Relaxed point defects in Ba4Ta2O9 (P321)

Each is one defect in a periodic cell, named by the atoms that it adds and removes. Nearby atoms may have rearranged, and its site needn't be the most stable one. Unless it was free, the lattice is the bulk crystal's, which may come from another functional.

Ta in place of one O atom (Ba24O53Ta13, charge +6, atomic moments summing to 0.6 μB), loosely relaxed in r2SCAN:
90
Lattice="10.2973 0 0 5.1487 8.9178 0 0 0 16.9613" pbc="T T T"
O 6.167 1.611 0.184
O 3.437 2.77 0.179
O 5.804 4.553 0.186
Ta 10.214 5.963 0.593
O 1.744 0.135 1.874
O 9.348 1.427 1.878
O 4.428 7.36 1.87
Ba 6.939 0.02 2.046
Ba 6.836 5.991 2.036
Ba 1.704 2.921 2.064
O 9.624 7.27 2.333
O 9.487 4.697 2.365
O 11.963 5.878 2.529
Ta 5.172 8.915 2.684
Ta 10.404 5.94 3.492
O 5.987 1.479 3.983
O 3.47 3.053 3.992
O 6.107 4.451 4.018
Ba 3.285 0.157 4.191
O 11.031 1.328 4.191
Ba 8.597 2.725 4.215
Ba 3.769 6.043 4.237
O 5.995 7.62 4.184
O 13.956 8.85 4.191
Ta 5.184 2.98 4.817
O 10.51 4.659 5.047
O 10.455 7.215 5.059
Ta 0.031 0.004 5.698
Ba 6.91 0.266 6.297
O 4.458 1.644 6.312
Ba 1.935 2.808 6.291
O 6.693 3.036 6.331
O 4.354 4.275 6.327
Ba 6.598 5.849 6.35
O 9.517 1.508 6.52
O 14.566 7.454 6.508
O 6.902 8.854 6.504
Ta 10.228 5.93 6.553
Ta 5.152 2.973 7.838
O 10.927 4.593 7.865
O 8.787 6.054 7.894
O 11.078 7.2 7.875
Ba 3.49 5.903 8.446
Ba 3.449 0.08 8.474
Ba 8.523 2.933 8.465
O 3.43 2.872 8.644
O 6.093 1.53 8.65
O 5.924 4.51 8.658
Ta 10.325 5.951 9.374
O 1.722 0.114 10.401
O 9.328 1.432 10.4
O 4.385 7.365 10.391
O 9.464 4.65 10.483
O 11.871 5.87 10.464
O 9.596 7.31 10.509
Ba 11.965 2.943 10.685
Ba 6.859 5.99 10.69
Ba 12.05 8.9 10.697
Ta 15.441 8.914 11.218
Ta 10.27 5.947 12.245
O 6.118 1.587 12.482
O 3.441 2.804 12.483
O 5.833 4.515 12.471
O 11.027 1.308 12.709
Ba 8.626 2.82 12.745
Ba 3.514 6.071 12.741
O 5.896 7.624 12.71
O 13.931 8.907 12.705
Ba 3.257 0.031 12.755
O 11.108 4.462 12.927
O 11.165 7.387 12.948
O 8.59 5.97 12.971
Ta 5.133 2.972 13.297
Ta 10.279 0.004 14.207
Ba 6.864 0.187 14.78
O 4.474 1.591 14.822
Ba 1.855 2.876 14.779
O 6.664 3.094 14.821
O 4.264 4.242 14.821
Ba 6.649 5.867 14.767
O 9.495 1.544 15.016
O 14.482 7.476 15.022
O 6.852 8.838 15.024
Ta 5.139 2.98 16.3
O 8.573 6.032 16.758
Ba 3.475 0.052 16.865
Ba 8.522 2.988 16.873
O 11.054 4.454 16.901
Ba 3.404 5.888 16.881
O 11.208 7.362 16.879

Ta in place of one O atom (Ba24O53Ta13, charge -2, atomic moments summing to 0.6 μB), loosely relaxed in r2SCAN:
90
Lattice="10.2973 0 0 5.1487 8.9178 0 0 0 16.9613" pbc="T T T"
Ba 8.543 3.09 0.007
Ba 13.658 5.871 0.012
Ba 8.708 8.864 0.024
O 6.137 1.584 0.201
O 3.456 2.832 0.163
O 5.878 4.514 0.174
Ta 10.31 5.927 0.846
O 9.326 1.368 1.821
O 1.699 0.075 1.872
O 4.417 7.32 1.905
Ba 11.889 2.97 2.112
O 9.298 4.583 2.145
O 11.952 5.931 2.093
Ba 6.974 6.029 2.176
Ba 11.98 8.744 2.197
O 9.62 7.323 2.38
Ta 15.431 8.896 2.712
Ta 10.213 5.799 3.786
O 3.461 2.909 3.936
O 5.997 1.518 4.015
O 5.94 4.459 3.983
O 10.982 1.296 4.179
Ba 8.563 2.856 4.167
O 11.224 4.272 4.213
Ba 13.698 6.039 4.23
O 13.902 8.864 4.172
Ba 3.296 0.023 4.33
O 5.917 7.633 4.255
Ta 5.104 2.985 4.821
O 11.248 7.165 4.925
Ta 10.253 0.034 5.705
Ba 6.67 5.884 6.239
Ba 6.902 0.283 6.325
Ba 1.729 2.992 6.283
O 6.633 3.09 6.348
O 4.26 4.304 6.326
O 4.408 1.694 6.357
Ta 9.99 6.51 6.422
O 9.42 1.567 6.482
O 1.604 0.094 6.616
O 14.477 7.523 6.558
Ta 5.12 3.01 7.842
O 8.658 6.046 8.009
O 11.314 7.274 8.035
Ba 3.49 0.047 8.415
Ba 8.514 3.09 8.424
Ba 13.693 5.901 8.444
O 11.033 4.127 8.509
O 6.074 1.594 8.696
O 3.446 2.886 8.715
O 5.874 4.557 8.672
Ta 10.378 5.819 9.091
O 1.719 0.064 10.439
O 9.35 1.412 10.395
O 4.383 7.37 10.407
O 9.626 7.315 10.468
O 9.324 4.622 10.632
O 11.94 5.864 10.599
Ba 7.022 6.038 10.597
Ba 12.003 8.756 10.601
Ba 11.915 2.986 10.676
Ta 5.141 8.904 11.237
Ta 10.296 5.938 12.009
O 6.115 1.579 12.435
O 5.9 4.503 12.438
O 3.478 2.844 12.484
O 0.748 1.292 12.738
Ba 8.659 2.859 12.681
Ba 13.787 6.058 12.7
O 5.89 7.605 12.747
Ba 8.473 8.89 12.711
O 13.942 8.911 12.732
O 11.071 4.467 12.93
O 8.628 6.101 12.922
O 11.166 7.401 12.881
Ta 5.176 2.98 13.28
Ta 5.152 8.916 14.232
Ba 6.847 0.117 14.788
O 4.502 1.582 14.805
Ba 1.846 2.921 14.787
O 6.699 3.085 14.795
O 4.303 4.246 14.796
Ba 6.782 5.873 14.796
O 9.545 1.549 15.045
O 6.877 8.808 15.049
O 14.478 7.491 15.055
Ta 5.157 2.967 16.304
O 11.02 4.437 16.812
O 11.151 7.393 16.824
O 8.592 6.15 16.887
